Relaxed surfaces of RhSc6TlBi8Sr16O48 (P-1)

Miller indices refer to the conventional cell with roughly a = 11.6 Å, b = 11.6 Å, c = 8.2 Å, alpha = 89.8°, beta = 90.0°, gamma = 90.0°. A slab's termination, or an adsorbate's site, needn't be the most stable one. Unless it was free, the lattice is the bulk crystal's, which may come from another functional.

A (11-1) slab (16 Bi, 96 O, 2 Rh, 12 Sc, 32 Sr and 2 Tl atoms), relaxed in r2SCAN with the first 64 atoms held:
160
Lattice="14.2029 0 0 4.7752 13.4851 0 0 0 26.7204" pbc="T T F"
O 3.547 0.01 11.486
O 13.033 6.749 11.464
Sr 10.756 5.23 11.736
Sr 8.305 8.662 11.805
Sr 5.98 11.953 11.807
O 11.122 0.275 11.928
Sc 2.365 1.698 11.91
Bi 9.496 1.653 11.907
Sr 13.005 1.894 11.854
O 7.905 3.003 11.881
Tl 7.114 5.072 11.91
Bi 14.216 5.072 11.91
O 6.323 7.141 11.939
Sc 11.864 8.446 11.909
Bi 4.733 8.491 11.913
O 17.309 9.869 11.891
Bi 9.502 11.815 11.91
Rh 16.603 11.815 11.91
Sr 5.924 1.483 12.014
Sr 15.426 8.251 11.965
Sr 13.024 11.676 12.013
Sr 3.473 4.915 12.084
O 10.682 10.134 12.333
O 15.399 3.396 12.355
O 13.421 9.3 13.023
O 8.307 0.443 13.147
O 3.89 2.515 13.12
O 12.677 4.355 13.148
O 3.58 7.225 13.136
O 7.973 11.063 13.132
O 8.804 5.6 13.221
O 18.172 12.379 13.156
O 15.073 6.131 13.5
O 10.344 12.844 13.528
O 1.541 0.738 13.599
O 10.328 2.55 13.619
O 11.042 7.512 13.601
O 5.559 9.371 13.626
O 15.463 11.439 13.598
O 5.898 4.643 13.719
O 8.253 8.384 14.32
O 13.012 1.67 14.385
Sr 10.705 0.178 14.682
Sr 8.265 3.525 14.743
Sr 5.962 6.956 14.702
Sr 17.71 10.35 14.686
Bi 0 0 14.81
Sc 7.101 0 14.81
O 6.271 1.937 14.812
Sc 11.849 3.379 14.818
O 3.187 4.798 14.831
Sc 2.388 6.743 14.81
Bi 9.489 6.743 14.81
O 15.791 8.687 14.788
Sc 7.129 10.106 14.801
Bi 14.257 10.126 14.758
O 12.707 11.548 14.807
Sr 1.269 3.135 14.933
Bi 4.721 3.359 14.861
Sr 13.016 6.53 14.917
Sr 10.713 9.96 14.876
Sr 8.273 13.307 14.937
O 5.966 11.815 15.234
O 10.725 5.101 15.299
O 10.884 7.929 7.849
O 1.314 1.162 7.921
O 6.236 4.346 7.94
O 15.785 11.121 7.952
O 10.209 2.336 8.104
O 14.943 5.782 8.091
O 5.501 9.07 8.097
O 10.229 12.517 8.094
O 3.424 4.984 8.601
O 12.952 11.742 8.634
Sr 15.379 3.518 8.806
Sr 10.681 10.266 8.81
Sr 3.494 0.051 8.947
Sr 5.938 6.777 8.928
Sr 13.017 6.837 8.927
Sc 11.567 3.232 9.028
Bi 4.799 3.502 9.048
O 11.006 5.259 9.046
Sc 16.377 6.575 9.038
Bi 9.627 6.873 8.997
O 8.087 8.276 8.993
Sc 6.859 9.986 9.011
Sc 11.656 13.321 9.045
Sr 15.41 13.48 8.986
Bi 0.079 0.09 9.095
O 12.71 1.448 9.097
Sr 8.201 3.161 9.056
Sr 17.712 9.931 9.098
Bi 14.353 10.284 9.085
O 6.242 11.984 9.056
O 5.924 1.726 9.268
O 15.423 8.474 9.263
O 8.261 5.571 9.868
O 3.214 2.529 10.033
O 12.75 9.312 10.048
O 8.608 0.804 10.178
O 3.877 7.595 10.196
O 17.834 12.156 10.206
O 13.387 4.045 10.275
O 8.677 10.821 10.253
O 0.837 0.854 10.837
O 10.74 2.929 10.837
O 5.419 4.356 10.779
O 15.791 5.887 10.82
O 10.336 7.593 10.787
O 6.025 9.697 10.817
O 15.022 11.229 10.78
O 11.076 12.642 10.829
O 13.044 8.841 15.813
O 8.673 0.767 15.915
O 3.37 2.036 15.883
O 13.414 4.16 15.911
O 7.895 5.89 15.86
O 17.41 12.674 15.907
O 3.928 7.33 16.011
O 8.617 10.958 15.969
O 0.756 1.076 16.481
O 10.251 7.845 16.465
O 15.121 10.965 16.505
O 10.711 13.055 16.512
O 6.236 9.183 16.614
O 10.985 2.529 16.718
O 5.559 4.11 16.656
O 15.442 6.235 16.673
O 1.673 3.602 17.434
O 17.752 10.057 17.395
O 8.279 3.334 17.47
Bi 9.371 1.54 17.646
Rh 2.557 1.791 17.628
Sr 5.972 1.77 17.629
O 12.705 6.387 17.609
Sr 15.44 8.611 17.601
O 7.826 13.42 17.573
Bi 14.168 4.881 17.663
Sr 3.581 5.149 17.719
Sc 7.338 5.228 17.671
Bi 4.653 8.289 17.652
O 10.923 10.407 17.711
Sr 13.031 11.792 17.71
Sc 16.778 11.933 17.661
Sr 10.709 4.918 17.83
Tl 12.038 8.496 17.81
Sr 5.934 11.72 17.779
Bi 9.345 11.759 17.769
Sr 8.283 8.339 17.95
Sr 13.014 1.457 17.957
O 10.725 0.035 18.059
O 5.998 6.758 18.076
O 8.768 6.037 18.598
O 3.844 2.525 18.712
O 18.183 12.697 18.666
O 7.927 0.689 18.752
O 3.215 7.477 18.792
O 13.554 9.541 18.761
O 7.954 10.628 18.802
O 13.015 3.779 18.883

A (1-11) slab (16 Bi, 96 O, 2 Rh, 12 Sc, 32 Sr and 2 Tl atoms), relaxed in r2SCAN with the first 64 atoms held:
160
Lattice="14.1886 0 0 -4.7672 13.488 0 0 0 26.7308" pbc="T T F"
O 8.25 6.737 11.474
O -1.195 13.461 11.484
Sr 8.309 1.883 11.836
Sr 10.576 5.214 11.811
Sr -1.211 8.637 11.812
Sr 1.13 11.999 11.79
O 10.237 0.335 11.926
Bi 4.724 1.673 11.908
Rh 11.819 1.673 11.908
O -0.788 3.011 11.889
Bi -0.059 5.009 11.918
Sc 7.07 5.051 11.912
O 0.66 6.964 11.939
Tl 2.341 8.417 11.908
Bi 9.435 8.417 11.908
O 4.021 9.871 11.877
Sc -2.388 11.784 11.904
Bi 4.74 11.826 11.898
Sr 1.139 1.463 11.979
Sr 3.551 4.835 12.026
Sr 5.892 8.197 12.003
Sr 8.294 11.62 12.005
O 5.876 3.374 12.331
O -3.569 10.098 12.341
O 12.984 0.39 13.039
O 3.196 2.46 13.104
O 8.615 4.3 13.142
O 3.601 7.074 13.139
O 7.921 9.244 13.094
O -0.812 11.017 13.081
O -1.589 5.59 13.227
O 3.195 12.417 13.2
O -3.255 12.845 13.504
O 5.561 0.706 13.569
O 11.054 2.522 13.648
O 1.165 4.569 13.572
O 6.284 6.063 13.568
O 10.252 7.449 13.582
O 5.902 11.34 13.583
O 1.58 9.274 13.789
O 8.295 1.655 14.367
O -1.17 8.369 14.365
Sr 10.605 0.172 14.619
Sr -1.164 3.505 14.742
Sr 1.134 6.852 14.708
Bi 14.154 0.001 14.777
O 0.805 1.929 14.781
Sc 2.354 3.346 14.81
Bi 9.449 3.346 14.81
O 3.904 4.764 14.838
Bi 4.743 6.691 14.842
Sc 11.803 6.714 14.806
O 5.529 8.643 14.809
Bi -0.029 10.09 14.81
Sc 7.065 10.09 14.81
Sr 3.616 10.315 14.752
O 8.601 11.538 14.81
Sc 2.327 13.467 14.813
Sr 5.873 3.187 14.878
Sr 10.514 9.866 14.868
Sr -1.193 13.329 14.912
Sr 8.292 6.521 15.001
O 10.602 5.037 15.253
O 1.111 11.812 15.254
O 11.005 2.407 7.941
O 6.31 5.792 7.921
O 1.451 9.213 7.867
O -3.239 12.621 7.919
O 5.598 1.206 8.065
O 0.731 4.384 8.089
O 10.327 7.953 8.072
O 5.436 11.101 8.074
O 8.268 11.776 8.623
O 3.626 4.956 8.663
Sr 10.45 10.218 8.776
Sr 3.58 0.146 8.935
Sr 5.782 3.426 8.858
Sr 1.017 6.611 8.942
Sr 8.309 6.9 8.932
Sc 6.876 0.197 9.017
O 8.514 1.466 9.027
Sc 2.135 3.567 9.04
O 10.277 5.23 9.027
Bi 4.843 6.605 9.025
Sc 11.586 6.924 9.034
Bi 0.053 10.045 9.016
Sr 3.532 10.066 9.036
Sc 6.845 10.301 9.033
O 0.815 11.994 9.024
Sr 5.754 13.356 8.967
Sr -1.148 3.26 9.132
Bi 9.603 3.26 9.082
O -0.964 8.192 9.061
Bi -4.697 13.386 9.079
O 1.119 1.711 9.319
O 5.944 8.401 9.285
O 3.203 7.603 9.802
O -1.618 10.802 10.048
O 12.578 0.822 10.06
O 3.845 2.574 10.226
O 7.939 4.012 10.166
O -1.223 5.505 10.229
O 8.595 9.361 10.221
O 3.542 12.301 10.219
O 6.314 11.204 10.724
O 6.293 0.842 10.825
O 1.544 4.395 10.757
O 5.515 5.858 10.812
O 10.987 7.538 10.847
O 0.994 9.717 10.804
O -3.938 12.582 10.793
O 10.571 2.927 10.884
O -1.638 10.922 15.777
O 12.585 0.694 15.927
O 7.796 4.24 15.867
O -0.86 5.915 15.92
O 8.271 8.858 15.946
O 3.926 12.668 15.894
O 3.604 2.169 15.975
O 3.15 7.374 15.98
O 6.348 1.067 16.451
O 10.264 2.474 16.541
O 5.956 6.313 16.541
O -3.626 13.019 16.52
O 10.946 7.721 16.611
O 0.784 9.215 16.575
O 1.434 4.198 16.683
O 6.199 10.9 16.752
O 3.514 10.1 17.431
O 12.947 3.357 17.451
O 8.679 6.336 17.469
O 5.697 3.781 17.582
Rh 7.261 4.882 17.615
O 10.156 10.285 17.63
Sc 12.033 1.475 17.682
Sr 1.197 1.763 17.677
Bi -0.141 5.147 17.663
Sc 2.508 8.231 17.667
Bi 9.255 8.406 17.683
Sr 5.771 8.471 17.711
Bi 4.59 11.897 17.653
Sr 8.313 11.938 17.734
O -0.831 13.335 17.678
Sr 8.329 1.551 17.821
Bi 4.657 1.814 17.751
Sr 10.597 4.835 17.775
Sr 3.594 5.177 17.82
Sr 1.062 11.624 17.786
Tl -2.301 11.655 17.805
Sr -1.11 8.329 17.904
O 10.602 0.014 18.076
O 1.076 6.766 18.055
O 13.442 0.665 18.615
O 8.407 3.866 18.681
O 3.873 7.424 18.682
O 3.164 2.795 18.769
O -1.608 5.94 18.793
O -0.906 10.528 18.837
O 3.113 12.712 18.752
O 7.846 9.038 18.937

A (-111) slab (16 Bi, 96 O, 2 Rh, 12 Sc, 32 Sr and 2 Tl atoms), relaxed in r2SCAN with the first 64 atoms held:
160
Lattice="14.2029 0 0 -4.7236 13.4473 0 0 0 26.7487" pbc="T T F"
O 3.58 5.1 11.488
O 8.332 11.793 11.46
Sr 13.016 3.211 11.789
Sr 1.223 6.628 11.78
Sr 3.524 9.935 11.829
Sr 5.95 13.296 11.783
Bi 0.043 0.028 11.876
Sc 7.114 0.048 11.916
O 7.936 1.98 11.866
Sc 2.388 3.411 11.918
Bi 9.489 3.411 11.918
Sc -2.339 6.775 11.92
O -1.515 8.717 11.895
Bi 0.026 10.135 11.918
Sc 7.127 10.135 11.918
O 1.567 11.553 11.942
Sr 5.962 3.612 12.048
O 11.042 4.843 11.97
Bi 4.733 6.795 11.961
Sr -3.472 10.335 12.007
Sr 3.552 0.195 12.056
Sr 8.305 6.973 12.054
O 1.196 1.723 12.349
O 5.922 8.477 12.377
O 12.655 0.733 13.027
O 3.905 2.591 13.109
O 8.253 4.664 13.086
O 3.106 7.51 13.139
O 8.66 9.354 13.12
O -1.165 11.346 13.144
O -0.782 6.246 13.221
O 3.916 12.865 13.233
O -3.849 12.452 13.516
O 5.945 0.523 13.606
O 1.588 4.413 13.585
O 5.559 5.762 13.587
O 10.682 7.263 13.591
O 6.297 11.113 13.59
O 10.175 2.619 13.708
O 0.832 9.268 13.709
O -1.122 3.533 14.281
O 3.54 10.126 14.296
Sr 10.713 4.982 14.727
Sr 1.294 11.615 14.685
O 3.223 0.324 14.834
Sr 8.222 1.525 14.779
Bi 4.762 1.755 14.826
Tl 11.864 1.755 14.826
O 6.301 3.186 14.819
Sc 7.129 5.12 14.815
Bi 0.054 5.168 14.811
O 7.973 7.044 14.796
Sr -1.179 8.32 14.759
Rh 2.401 8.479 14.826
Bi 9.502 8.479 14.826
Sc -2.328 11.837 14.838
Bi 4.747 11.79 14.842
Sr 1.303 1.985 14.874
Sr 5.98 8.638 14.894
O -3.172 9.913 14.857
Sr 8.291 11.976 14.926
Sr 3.507 5.343 14.968
O 1.261 6.832 15.357
O 5.923 13.425 15.372
O 6.273 0.685 7.922
O 1.404 3.897 7.91
O 5.431 6.073 7.942
O 11.136 7.507 7.94
O 6.143 10.644 7.922
O 10.208 2.746 8.108
O 0.807 9.428 8.053
O -3.889 12.667 8.057
O 8.239 6.956 8.458
O -1.187 13.227 8.543
Sr 1.215 1.567 8.77
Sr 1.15 11.753 8.839
Sr 10.699 5.133 8.871
Tl 7.005 5.181 8.94
Sr 5.992 8.289 8.872
Sc 11.569 1.864 9.02
O 12.788 3.601 8.993
Sr 3.576 4.984 8.976
Bi 9.629 8.376 9.003
Sc 2.155 8.566 9.019
O 3.314 10.344 8.995
Sr 8.261 11.71 8.979
Bi 4.79 1.501 9.053
Sr 8.179 1.885 9.058
Bi 0.151 4.98 9.053
O 1.545 6.554 9.067
Sr -1.189 8.666 9.082
Bi 4.867 11.704 9.055
Rh -2.519 11.937 9.117
O 6.268 13.3 9.059
O 5.828 3.293 9.383
O -3.382 10.185 9.454
O 3.129 2.382 10.138
O 8.665 4.277 10.111
O -1.164 6.256 10.074
O 7.992 9.285 10.137
O 3.597 13.014 10.088
O 13.469 0.992 10.171
O -0.791 10.997 10.174
O 3.922 7.782 10.282
O 5.554 0.664 10.746
O 10.324 7.44 10.701
O 0.851 4.244 10.824
O 1.284 8.902 10.81
O 5.589 10.972 10.82
O 10.789 2.179 10.866
O 6.328 6.025 10.903
O -3.004 12.588 10.856
O 13.542 0.85 15.874
O 3.501 3.013 15.903
O -1.54 5.937 15.905
O 3.962 7.658 15.864
O 8.21 9.698 15.904
O 3.178 12.628 15.927
O 8.675 4.416 15.982
O -0.766 11.141 15.953
O 0.842 4.113 16.457
O 10.395 7.642 16.547
O 5.564 10.75 16.478
O 5.65 0.923 16.553
O 1.686 9.425 16.606
O 5.959 5.646 16.662
O -3.434 12.311 16.715
O 11.012 2.6 16.899
O -1.088 8.484 17.441
O 8.266 1.809 17.482
Sr 6.009 3.277 17.647
Bi -0.017 10.294 17.636
Bi -0.037 0.151 17.692
O 1.494 1.553 17.739
Sc 2.675 3.303 17.713
Bi 9.375 3.598 17.712
O 3.277 5.311 17.694
Sc -2.118 6.628 17.687
Bi 4.636 6.925 17.677
Sr -3.418 9.965 17.672
Sc 7.404 10.018 17.709
O 8.035 12.021 17.659
Sc 2.622 13.358 17.702
Sr 3.62 0.082 17.803
Sr 8.351 6.819 17.816
Sr 1.246 6.89 17.828
O 6.214 8.261 17.787
Sr 10.735 0.143 17.873
Sr -1.108 3.576 17.979
Sr 3.607 10.308 17.957
O 10.719 5.143 18.09
O 1.339 11.78 18.129
O 4.035 2.404 18.636
O 8.776 9.132 18.635
O -0.7 5.82 18.659
O 4.052 12.569 18.666
O 7.944 4.439 18.831
O -1.45 11.112 18.784
O 12.931 1.205 18.865
O 3.383 7.966 18.854
